Relaxed structures: R-3c AlF3(0001) on C2/c SnNb2O6(001)

4 cells of AlF3(0001) on 2 of SnNb2O6(001), with [11-20] along [010]; the film is strained by +2.8% and +1.7% in the plane and −1.3% along its normal. The learned potential PET-MAD placed the film on the substrate, for up to three pairs of terminations. DFT then relaxed up to 6 Å on each side of the interface, with the rest of the substrate held and the rest of the film rigid, and the same atoms of each slab alone.

The interface (36 Al, 108 F, 28 Nb, 84 O and 14 Sn atoms), relaxed in r2SCAN+rVV10:
270
Lattice="4.8764 0 0 0 17.0806 0 0 0 51.84" pbc="T T F"
O 0.648 2.145 6.684
O 3.086 10.685 6.684
O 4.745 6.456 6.758
O 2.307 14.997 6.758
O 2.381 4.908 7.121
O 4.819 13.449 7.121
Sn 4.084 0.701 7.614
Sn 1.646 9.241 7.614
Nb 1.283 3.506 7.714
Nb 3.721 12.047 7.714
Nb 3.725 6.063 8.076
Nb 1.287 14.603 8.076
O 4.61 4.173 8.537
O 2.889 7.752 8.511
O 2.172 12.713 8.537
O 0.451 16.292 8.511
O 2.352 2.575 8.868
O 4.791 11.115 8.868
O 4.578 1.609 9.607
O 0.162 6.475 9.618
O 2.14 10.149 9.607
O 2.6 15.015 9.618
O 2.635 5.002 10.037
O 0.196 13.542 10.037
Nb 3.7 3.211 10.271
Nb 1.261 11.752 10.271
Sn 1.138 0.257 10.535
Sn 3.576 8.797 10.535
Nb 1.243 5.94 11.009
Nb 3.681 14.48 11.009
O 0.291 4.008 11.217
O 2.73 12.548 11.217
O 2.051 7.573 11.442
O 4.489 16.113 11.442
O 2.655 2.645 11.65
O 0.216 11.185 11.65
O 4.674 6.342 12.394
O 2.236 14.882 12.394
O 0.387 1.471 12.528
O 2.825 10.012 12.528
O 2.131 5.026 12.843
O 4.569 13.566 12.843
Nb 1.17 3.12 12.99
Nb 3.608 11.66 12.99
Sn 3.736 0.219 13.402
Sn 1.298 8.76 13.402
Nb 3.608 5.859 13.815
Nb 1.17 14.399 13.815
O 4.569 3.953 13.961
O 2.131 12.493 13.961
O 2.825 7.508 14.277
O 0.387 16.048 14.277
O 2.236 2.637 14.411
O 4.674 11.177 14.411
O 0.203 6.293 15.169
O 2.641 14.833 15.169
O 4.489 1.422 15.303
O 2.051 9.963 15.303
O 2.745 4.977 15.618
O 0.307 13.517 15.618
Nb 3.706 3.071 15.765
Nb 1.268 11.612 15.765
Sn 1.141 0.171 16.177
Sn 3.579 8.711 16.177
Nb 1.268 5.81 16.59
Nb 3.706 14.35 16.59
O 0.307 3.904 16.736
O 2.745 12.445 16.736
O 2.051 7.459 17.051
O 4.489 15.999 17.051
O 2.641 2.588 17.185
O 0.203 11.129 17.185
O 4.674 6.244 17.944
O 2.236 14.785 17.944
O 0.387 1.374 18.078
O 2.825 9.914 18.078
O 2.131 4.928 18.393
O 4.569 13.469 18.393
Nb 1.17 3.023 18.539
Nb 3.608 11.563 18.539
Sn 3.736 0.122 18.952
Sn 1.298 8.662 18.952
Nb 3.608 5.761 19.364
Nb 1.17 14.302 19.364
O 4.569 3.856 19.511
O 2.131 12.396 19.511
O 2.825 7.41 19.826
O 0.387 15.951 19.826
O 2.236 2.54 19.96
O 4.674 11.08 19.96
O 2.699 14.804 20.62
O 0.215 6.203 20.736
O 4.489 1.338 20.918
O 2.029 9.834 20.861
O 2.756 4.88 21.169
O 0.337 13.435 21.152
Nb 1.258 11.501 21.299
Nb 3.711 2.977 21.383
Sn 3.555 8.576 21.728
Sn 1.186 0.148 21.764
Nb 1.259 5.641 22.127
O 2.76 12.371 22.148
Nb 3.722 14.323 22.05
O 0.301 3.836 22.327
O 2.099 7.274 22.656
O 4.574 15.913 22.66
O 0.203 11.073 22.764
O 2.707 2.534 22.868
O 2.183 14.753 23.28
O 4.697 6.239 23.53
O 2.82 9.765 23.631
O 0.612 1.274 23.719
O 4.41 13.442 23.867
O 2.238 4.778 23.975
Nb 3.511 11.468 24.006
Nb 1.389 2.856 24.42
Sn 1.289 8.477 24.479
Nb 1.16 14.039 24.624
O 1.919 12.324 24.67
Sn 4.137 16.952 24.716
Nb 3.692 5.58 24.89
O 4.786 3.928 25.19
O 0.87 15.812 25.528
O 2.619 7.165 25.601
O 4.125 11.2 25.679
O 2.564 2.465 25.776
F 2.69 14.323 26.098
F 0.117 1.478 26.158
F 0.282 6.299 26.258
F 2.713 5.024 26.631
F 0.948 9.665 26.621
F 0.36 13.713 26.558
Al 3.891 2.433 27.109
Al 1.8 6.499 27.211
Al 1.482 15.061 27.198
Al 4.523 10.683 27.28
F 2.934 15.841 27.997
F 0.506 2.959 28.058
F 3.78 9.356 28.148
F 0.493 16.221 28.111
F 3.617 1.038 28.197
F 3.226 6.919 28.222
F 0.834 7.687 28.225
F 3.273 11.811 28.165
F 3.006 3.407 28.277
F 0.814 11.444 28.267
F 1.181 5.302 28.423
F 1.613 13.876 28.516
Al 4.235 7.978 29.249
Al 4.025 16.632 29.203
Al 1.593 3.798 29.279
Al 1.914 12.309 29.299
F 2.02 2.316 30.236
F 4.471 15.157 30.198
F 0.224 0.55 30.275
F 0.205 4.052 30.343
F 2.68 4.822 30.34
F 4.608 6.588 30.314
F 2.789 8.374 30.285
F 0.34 9.111 30.259
F 2.214 10.838 30.286
F 0.428 12.678 30.347
F 2.65 16.932 30.286
F 2.871 13.287 30.37
Al 1.683 0.924 31.329
Al 4.139 5.188 31.348
Al 1.756 9.45 31.331
Al 4.236 13.736 31.341
F 3.18 1.255 32.367
F 0.739 2.02 32.37
F 3.735 3.775 32.369
F 0.742 5.525 32.367
F 3.177 6.29 32.37
F 1.297 8.045 32.369
F 3.18 9.795 32.367
F 0.739 10.561 32.37
F 3.735 12.315 32.369
F 0.742 14.065 32.367
F 3.177 14.831 32.37
F 1.297 16.585 32.369
Al 4.174 2.349 33.395
Al 1.736 6.619 33.395
Al 4.174 10.889 33.395
Al 1.736 15.16 33.395
F 4.613 0.924 34.421
F 2.732 2.68 34.419
F 0.289 3.445 34.425
F 2.175 5.194 34.421
F 0.293 6.95 34.419
F 2.727 7.715 34.425
F 4.613 9.464 34.421
F 2.732 11.22 34.419
F 0.289 11.986 34.425
F 2.175 13.734 34.421
F 0.293 15.49 34.419
F 2.727 16.256 34.425
Al 1.735 3.773 35.448
Al 4.173 8.043 35.448
Al 1.735 12.313 35.448
Al 4.173 16.583 35.448
F 3.177 0.597 36.476
F 1.297 2.351 36.475
F 3.18 4.102 36.472
F 0.739 4.867 36.476
F 3.735 6.622 36.475
F 0.742 8.372 36.472
F 3.177 9.137 36.476
F 1.297 10.892 36.475
F 3.18 12.642 36.472
F 0.739 13.407 36.476
F 3.735 15.162 36.475
F 0.742 16.912 36.472
Al 1.736 0.926 37.501
Al 4.174 5.196 37.501
Al 1.736 9.466 37.501
Al 4.174 13.736 37.501
F 0.293 1.256 38.525
F 2.727 2.022 38.531
F 4.613 3.771 38.527
F 2.732 5.526 38.525
F 0.289 6.292 38.531
F 2.175 8.041 38.527
F 0.293 9.797 38.525
F 2.727 10.562 38.531
F 4.613 12.311 38.527
F 2.732 14.067 38.525
F 0.289 14.832 38.531
F 2.175 16.581 38.527
Al 4.169 2.358 39.543
Al 4.169 10.899 39.543
Al 1.74 6.615 39.568
Al 1.74 15.156 39.568
F 3.735 0.941 40.557
F 0.72 2.709 40.569
F 3.194 3.466 40.598
F 3.184 6.976 40.593
F 0.746 7.715 40.605
F 3.735 9.481 40.557
F 0.72 11.249 40.569
F 3.194 12.006 40.598
F 3.184 15.516 40.593
F 0.746 16.255 40.605
F 1.334 5.198 40.66
F 1.334 13.739 40.66
Al 1.751 3.694 41.645
Al 4.186 8.112 41.612
Al 1.751 12.234 41.645
Al 4.186 16.652 41.612
F 0.27 0.682 42.64
F 2.143 2.287 42.595
F 4.593 6.647 42.643
F 0.27 9.223 42.64
F 2.143 10.827 42.595
F 4.593 15.187 42.643
F 0.325 4.08 42.741
F 2.796 8.396 42.656
F 0.325 12.62 42.741
F 2.796 16.936 42.656
F 2.695 4.818 42.76
F 2.695 13.358 42.76
Al 4.183 5.235 43.532
Al 4.183 13.775 43.532
Al 1.684 0.696 43.773
Al 1.684 9.236 43.773
F 1.216 7.807 44.519
F 1.216 16.347 44.519
F 2.197 1.698 44.99
F 2.197 10.239 44.99
F 4.185 5.247 45.147
F 4.185 13.787 45.147

The strained slab of R-3c AlF3(0001) alone (36 Al and 108 F atoms), relaxed in r2SCAN+rVV10:
144
Lattice="4.8764 0 0 0 17.0806 0 0 0 33.6" pbc="T T F"
F 4.158 2.302 7.114
F 4.158 10.825 7.112
F 1.6 5.74 7.283
F 1.606 14.271 7.287
F 2.21 8.298 7.776
F 2.217 16.827 7.772
Al 1.821 6.833 8.49
Al 1.823 15.367 8.492
Al 4.149 2.297 8.722
Al 4.141 10.832 8.72
F 0.761 2.716 9.494
F 3.138 3.453 9.511
F 0.75 11.255 9.496
F 3.123 11.988 9.502
F 3.764 0.885 9.61
F 3.205 6.855 9.626
F 0.664 7.651 9.585
F 3.75 9.424 9.612
F 3.202 15.385 9.636
F 0.658 16.191 9.574
F 1.297 5.247 9.672
F 1.286 13.793 9.675
Al 1.713 3.842 10.605
Al 4.169 7.964 10.642
Al 1.705 12.383 10.602
Al 4.169 16.501 10.642
F 2.138 2.34 11.597
F 2.732 8.365 11.649
F 2.133 10.883 11.598
F 0.295 0.555 11.651
F 0.281 4.062 11.666
F 2.748 4.827 11.679
F 4.614 6.592 11.696
F 0.297 9.096 11.651
F 0.274 12.601 11.663
F 2.748 13.358 11.679
F 4.616 15.132 11.698
F 2.734 16.902 11.651
Al 1.732 0.919 12.675
Al 4.176 5.174 12.701
Al 1.732 9.461 12.676
Al 4.175 13.714 12.701
F 3.179 1.243 13.716
F 0.738 2.008 13.719
F 3.734 3.763 13.718
F 0.741 5.513 13.716
F 3.176 6.278 13.719
F 1.296 8.033 13.718
F 3.179 9.783 13.716
F 0.738 10.549 13.719
F 3.734 12.303 13.718
F 0.741 14.053 13.716
F 3.176 14.819 13.719
F 1.296 16.573 13.718
Al 4.173 2.337 14.745
Al 1.735 6.607 14.745
Al 4.173 10.877 14.745
Al 1.735 15.148 14.745
F 4.612 0.912 15.77
F 2.731 2.668 15.768
F 0.288 3.433 15.774
F 2.174 5.182 15.77
F 0.292 6.938 15.768
F 2.726 7.703 15.774
F 4.612 9.452 15.77
F 2.731 11.208 15.768
F 0.288 11.974 15.774
F 2.174 13.722 15.77
F 0.292 15.478 15.768
F 2.726 16.244 15.774
Al 1.734 3.761 16.797
Al 4.172 8.031 16.797
Al 1.734 12.301 16.797
Al 4.172 16.571 16.797
F 3.176 0.585 17.825
F 1.296 2.339 17.824
F 3.179 4.09 17.822
F 0.738 4.855 17.825
F 3.734 6.609 17.824
F 0.741 8.36 17.822
F 3.176 9.125 17.825
F 1.296 10.88 17.824
F 3.179 12.63 17.822
F 0.738 13.395 17.825
F 3.734 15.15 17.824
F 0.741 16.9 17.822
Al 1.735 0.914 18.85
Al 4.173 5.184 18.85
Al 1.735 9.454 18.85
Al 4.173 13.724 18.85
F 0.292 1.244 19.874
F 2.726 2.01 19.88
F 4.612 3.759 19.876
F 2.731 5.514 19.874
F 0.288 6.28 19.88
F 2.174 8.029 19.876
F 0.292 9.785 19.874
F 2.726 10.55 19.88
F 4.612 12.299 19.876
F 2.731 14.055 19.874
F 0.288 14.82 19.88
F 2.174 16.569 19.876
Al 4.168 2.346 20.892
Al 1.739 6.603 20.917
Al 4.168 10.887 20.892
Al 1.739 15.144 20.917
F 3.734 0.929 21.907
F 0.719 2.697 21.918
F 3.193 3.454 21.948
F 3.183 6.963 21.942
F 3.734 9.469 21.907
F 0.719 11.237 21.918
F 3.193 11.994 21.948
F 3.183 15.504 21.942
F 1.333 5.186 22.009
F 0.745 7.703 21.954
F 1.333 13.726 22.009
F 0.745 16.243 21.954
Al 1.75 3.682 22.994
Al 4.185 8.1 22.961
Al 1.75 12.222 22.994
Al 4.185 16.64 22.961
F 2.142 2.275 23.944
F 2.142 10.815 23.944
F 0.269 0.67 23.989
F 4.593 6.635 23.992
F 2.795 8.383 24.005
F 0.269 9.211 23.989
F 4.593 15.175 23.992
F 2.795 16.924 24.005
F 0.324 4.067 24.09
F 2.694 4.806 24.11
F 0.324 12.608 24.09
F 2.694 13.346 24.11
Al 4.181 5.223 24.881
Al 4.181 13.763 24.881
Al 1.683 0.684 25.122
Al 1.683 9.224 25.122
F 1.215 7.795 25.869
F 1.215 16.335 25.869
F 2.196 1.686 26.339
F 2.196 10.227 26.339
F 4.184 5.235 26.496
F 4.184 13.775 26.496

The interface (36 Al, 108 F, 28 Nb, 84 O and 14 Sn atoms), relaxed in r2SCAN+rVV10:
270
Lattice="4.8764 0 0 0 17.0806 0 0 0 53.76" pbc="T T F"
O 0.648 2.145 7.005
O 3.086 10.685 7.005
O 4.745 6.456 7.08
O 2.307 14.997 7.08
O 2.381 4.908 7.443
O 4.819 13.449 7.443
Sn 4.084 0.701 7.936
Sn 1.646 9.241 7.936
Nb 1.283 3.506 8.036
Nb 3.721 12.047 8.036
Nb 3.725 6.063 8.398
Nb 1.287 14.603 8.398
O 2.889 7.752 8.833
O 0.451 16.292 8.833
O 4.61 4.173 8.859
O 2.172 12.713 8.859
O 2.352 2.575 9.19
O 4.791 11.115 9.19
O 4.578 1.609 9.929
O 0.162 6.475 9.94
O 2.14 10.149 9.929
O 2.6 15.015 9.94
O 2.635 5.002 10.359
O 0.196 13.542 10.359
Nb 3.7 3.211 10.593
Nb 1.261 11.752 10.593
Sn 1.138 0.257 10.857
Sn 3.576 8.797 10.857
Nb 1.243 5.94 11.331
Nb 3.681 14.48 11.331
O 0.291 4.008 11.539
O 2.73 12.548 11.539
O 2.051 7.573 11.764
O 4.489 16.113 11.764
O 2.655 2.645 11.972
O 0.216 11.185 11.972
O 4.674 6.342 12.716
O 2.236 14.882 12.716
O 0.387 1.471 12.85
O 2.825 10.012 12.85
O 2.131 5.026 13.165
O 4.569 13.566 13.165
Nb 1.17 3.12 13.312
Nb 3.608 11.66 13.312
Sn 3.736 0.219 13.724
Sn 1.298 8.76 13.724
Nb 3.608 5.859 14.136
Nb 1.17 14.399 14.136
O 4.569 3.953 14.283
O 2.131 12.493 14.283
O 2.825 7.508 14.598
O 0.387 16.048 14.598
O 2.236 2.637 14.732
O 4.674 11.177 14.732
O 0.203 6.293 15.491
O 2.641 14.833 15.491
O 4.489 1.422 15.624
O 2.051 9.963 15.624
O 2.745 4.977 15.94
O 0.307 13.517 15.94
Nb 3.706 3.071 16.086
Nb 1.268 11.612 16.086
Sn 1.141 0.171 16.499
Sn 3.579 8.711 16.499
Nb 1.268 5.81 16.911
Nb 3.706 14.35 16.911
O 0.307 3.904 17.058
O 2.745 12.445 17.058
O 2.051 7.459 17.373
O 4.489 15.999 17.373
O 2.641 2.588 17.507
O 0.203 11.129 17.507
O 4.674 6.244 18.265
O 2.236 14.785 18.265
O 0.387 1.374 18.399
O 2.825 9.914 18.399
O 2.131 4.928 18.715
O 4.569 13.469 18.715
Nb 1.17 3.023 18.861
Nb 3.608 11.563 18.861
Sn 3.736 0.122 19.274
Sn 1.298 8.662 19.274
Nb 3.608 5.761 19.686
Nb 1.17 14.302 19.686
O 4.569 3.856 19.832
O 2.131 12.396 19.832
O 2.825 7.41 20.148
O 0.387 15.951 20.148
O 2.236 2.54 20.282
O 4.674 11.08 20.282
O 2.655 14.753 21.044
O 0.108 6.186 21.12
O 2.09 9.881 21.148
O 4.483 1.346 21.225
O 0.321 13.399 21.448
O 2.672 4.882 21.487
Nb 1.288 11.508 21.594
Nb 3.674 2.995 21.677
Sn 1.141 0.154 22.102
Sn 3.521 8.478 22.051
Nb 3.764 14.321 22.445
Nb 1.225 5.689 22.523
O 2.707 12.342 22.642
O 0.216 3.804 22.732
O 1.996 7.321 22.903
O 2.524 2.47 22.991
O 0.167 10.87 22.957
O 4.567 15.925 22.974
O 2.517 14.648 23.905
O 4.75 6.166 24.041
O 2.646 9.812 24.14
O 4.839 13.289 24.072
O 0.401 1.249 24.182
O 2.21 4.818 24.235
Nb 3.668 11.329 24.248
Nb 1.223 2.879 24.535
Nb 1.315 13.924 25.162
Sn 4.043 16.778 25.197
Nb 3.531 5.634 25.314
Sn 1.179 8.545 25.283
O 2.555 2.351 25.628
O 4.718 3.853 25.625
O 2.707 12.517 25.622
O 2.731 7.213 25.725
O 4.696 10.933 25.715
O 0.808 15.574 25.671
F 2.539 4.535 26.834
F 0.292 13.221 26.824
Al 3.669 3.005 26.948
Al 3.888 11.9 27.03
F 0.244 1.992 27.368
F 4.47 6.145 27.364
F 3.543 15.338 27.526
F 1.063 8.869 27.628
F 2.668 10.683 27.578
F 2.757 1.883 27.991
F 1.12 16.873 28.055
F 0.156 11.245 28.211
F 3.126 13.011 28.16
F 4.155 3.936 28.407
Al 1.295 1.296 28.806
Al 1.427 10.147 28.795
Al 3.959 5.627 28.944
Al 3.735 14.483 28.967
F 1.554 3.006 29.74
F 2.384 5.388 29.676
F 4.139 7.247 29.668
F 2.574 9.148 29.75
F 0.073 13.45 29.779
F 4.75 1.226 29.891
F 1.872 11.578 29.902
F 4.271 15.85 29.92
F 0.19 9.622 29.995
F 2.345 0.54 30.094
F 2.395 14.213 30.062
F 0.011 5.032 30.265
Al 1.469 4.307 30.939
Al 3.882 8.652 30.865
Al 1.421 12.967 30.943
Al 3.84 0.144 30.982
F 2.955 3.952 31.838
F 2.822 7.617 31.874
F 0.386 8.146 31.917
F 0.394 11.866 31.916
F 0.492 3.261 32.018
F 1.243 5.728 32.049
F 3.49 10.061 31.955
F 2.85 12.578 31.986
F 0.957 14.327 32.026
F 2.889 16.082 32.006
F 0.436 16.852 31.986
F 3.459 1.517 32.05
Al 3.893 2.948 33.013
Al 1.455 7.218 33.013
Al 3.893 11.489 33.013
Al 1.455 15.759 33.013
F 1.892 0.1 34.039
F 0.012 1.854 34.04
F 2.447 2.619 34.037
F 4.331 4.37 34.039
F 2.45 6.124 34.04
F 0.009 6.89 34.037
F 1.892 8.64 34.039
F 0.012 10.394 34.04
F 2.447 11.16 34.037
F 4.331 12.91 34.039
F 2.45 14.665 34.04
F 0.009 15.43 34.037
Al 1.454 1.525 35.066
Al 3.892 5.795 35.066
Al 1.454 10.066 35.066
Al 3.892 14.336 35.066
F 0.463 0.429 36.095
F 2.896 1.195 36.089
F 1.014 2.95 36.091
F 2.901 4.699 36.095
F 0.458 5.465 36.089
F 3.452 7.221 36.091
F 0.463 8.969 36.095
F 2.896 9.735 36.089
F 1.014 11.491 36.091
F 2.901 13.239 36.095
F 0.458 14.005 36.089
F 3.452 15.761 36.091
Al 3.893 0.102 37.118
Al 1.455 4.372 37.118
Al 3.893 8.642 37.118
Al 1.455 12.912 37.118
F 4.331 1.523 38.145
F 2.45 3.278 38.146
F 0.009 4.043 38.143
F 1.892 5.793 38.145
F 0.012 7.548 38.146
F 2.447 8.313 38.143
F 4.331 10.063 38.145
F 2.45 11.818 38.146
F 0.009 12.583 38.143
F 1.892 14.334 38.145
F 0.012 16.088 38.146
F 2.447 16.853 38.143
Al 3.892 2.949 39.171
Al 1.454 7.219 39.171
Al 3.892 11.489 39.171
Al 1.454 15.759 39.171
F 1.039 0.113 40.217
F 2.925 1.848 40.234
F 0.471 2.616 40.193
F 3.449 4.371 40.177
F 0.439 6.152 40.228
F 2.882 6.871 40.203
F 1.039 8.653 40.217
F 2.925 10.388 40.234
F 0.471 11.156 40.193
F 3.449 12.911 40.177
F 0.439 14.693 40.228
F 2.882 15.412 40.203
Al 1.476 1.54 41.236
Al 3.87 5.766 41.247
Al 1.476 10.08 41.236
Al 3.87 14.307 41.247
F 0.009 1.237 42.246
F 4.852 4.616 42.22
F 0.009 9.777 42.246
F 4.852 13.156 42.22
F 2.431 0.381 42.302
F 1.9 2.939 42.291
F 2.431 5.439 42.267
F 4.228 7.185 42.314
F 2.431 8.922 42.302
F 1.9 11.479 42.291
F 2.431 13.98 42.267
F 4.228 15.725 42.314
Al 3.942 0.131 43.231
Al 3.942 8.671 43.231
Al 1.401 4.408 43.332
Al 1.401 12.949 43.332
F 3.222 1.467 44.306
F 0.513 3.054 44.349
F 3.222 10.007 44.306
F 0.513 11.595 44.349
F 2.89 4.043 44.373
F 0.859 5.574 44.393
F 2.89 12.584 44.373
F 0.859 14.115 44.393
F 0.046 8.275 44.505
F 0.046 16.815 44.505
Al 3.868 2.857 45.116
Al 3.868 11.397 45.116
F 3.829 2.797 46.738
F 3.829 11.337 46.738

The strained slab of R-3c AlF3(0001) alone (36 Al and 108 F atoms), relaxed in r2SCAN+rVV10:
144
Lattice="4.8764 0 0 0 17.0806 0 0 0 34.56" pbc="T T F"
F 3.867 3.079 6.665
F 3.896 11.622 6.667
Al 3.865 3.03 8.279
Al 3.863 11.577 8.281
F 0.066 6.13 8.893
F 0.07 14.664 8.896
F 0.825 0.344 8.994
F 2.88 1.847 9.017
F 0.822 8.883 8.991
F 2.873 10.392 9.008
F 0.498 2.854 9.06
F 3.216 4.416 9.075
F 0.491 11.396 9.074
F 3.212 12.965 9.071
Al 1.386 1.497 10.057
Al 3.939 5.753 10.145
Al 1.384 10.036 10.055
Al 3.939 14.294 10.148
F 2.417 0.47 11.12
F 1.899 2.957 11.093
F 0 4.661 11.143
F 2.426 5.518 11.079
F 4.214 7.253 11.063
F 2.415 9.008 11.116
F 1.893 11.494 11.093
F 0 13.197 11.142
F 2.422 14.055 11.078
F 4.214 15.796 11.063
F 4.84 1.283 11.171
F 4.846 9.828 11.178
Al 3.855 0.133 12.13
Al 1.471 4.357 12.142
Al 3.855 8.674 12.128
Al 1.47 12.895 12.142
F 2.918 4.05 13.145
F 0.423 8.275 13.14
F 2.915 12.588 13.147
F 0.423 16.817 13.143
F 3.43 1.525 13.202
F 0.462 3.283 13.183
F 1.026 5.789 13.157
F 2.869 7.566 13.163
F 3.43 10.07 13.195
F 0.467 11.82 13.188
F 1.032 14.328 13.156
F 2.871 16.107 13.168
Al 3.884 2.949 14.198
Al 1.446 7.219 14.198
Al 3.884 11.489 14.198
Al 1.446 15.759 14.198
F 1.883 0.1 15.225
F 0.003 1.855 15.226
F 2.438 2.62 15.222
F 4.322 4.37 15.225
F 2.441 6.125 15.226
F 0 6.89 15.222
F 1.883 8.64 15.225
F 0.003 10.395 15.226
F 2.438 11.16 15.222
F 4.322 12.911 15.225
F 2.441 14.665 15.226
F 0 15.43 15.222
Al 1.445 1.526 16.251
Al 3.883 5.796 16.251
Al 1.445 10.066 16.251
Al 3.883 14.336 16.251
F 0.453 0.429 17.281
F 2.887 1.195 17.275
F 1.005 2.951 17.276
F 2.892 4.7 17.281
F 0.449 5.465 17.275
F 3.443 7.221 17.276
F 0.453 8.97 17.281
F 2.887 9.735 17.275
F 1.005 11.491 17.276
F 2.892 13.24 17.281
F 0.449 14.006 17.275
F 3.443 15.761 17.276
Al 3.884 0.102 18.304
Al 1.446 4.372 18.304
Al 3.884 8.642 18.304
Al 1.446 12.912 18.304
F 4.322 1.523 19.331
F 2.441 3.278 19.332
F 0 4.043 19.328
F 1.883 5.794 19.331
F 0.003 7.548 19.332
F 2.438 8.313 19.328
F 4.322 10.064 19.331
F 2.441 11.818 19.332
F 0 12.583 19.328
F 1.883 14.334 19.331
F 0.003 16.088 19.332
F 2.438 16.854 19.328
Al 3.883 2.949 20.357
Al 1.445 7.219 20.357
Al 3.883 11.489 20.357
Al 1.445 15.759 20.357
F 1.03 0.113 21.402
F 2.916 1.848 21.42
F 0.462 2.616 21.379
F 3.439 4.371 21.362
F 0.43 6.153 21.413
F 2.873 6.872 21.389
F 1.03 8.653 21.402
F 2.916 10.389 21.42
F 0.462 11.157 21.379
F 3.439 12.911 21.362
F 0.43 14.693 21.413
F 2.873 15.412 21.389
Al 1.466 1.54 22.421
Al 3.861 5.767 22.433
Al 1.466 10.08 22.421
Al 3.861 14.307 22.433
F 0 1.238 23.431
F 4.842 4.616 23.405
F 0 9.778 23.431
F 4.842 13.157 23.405
F 2.422 0.382 23.488
F 1.891 2.939 23.477
F 2.422 5.44 23.452
F 4.218 7.185 23.499
F 2.422 8.922 23.488
F 1.891 11.479 23.477
F 2.422 13.98 23.452
F 4.218 15.726 23.499
Al 3.932 0.131 24.416
Al 3.932 8.672 24.416
Al 1.391 4.409 24.518
Al 1.391 12.949 24.518
F 3.212 1.467 25.491
F 0.504 3.055 25.534
F 3.212 10.008 25.491
F 0.504 11.595 25.534
F 2.881 4.044 25.559
F 0.85 5.575 25.579
F 2.881 12.584 25.559
F 0.85 14.115 25.579
F 0.037 8.275 25.691
F 0.037 16.815 25.691
Al 3.859 2.857 26.301
Al 3.859 11.397 26.301
F 3.82 2.797 27.924
F 3.82 11.338 27.924
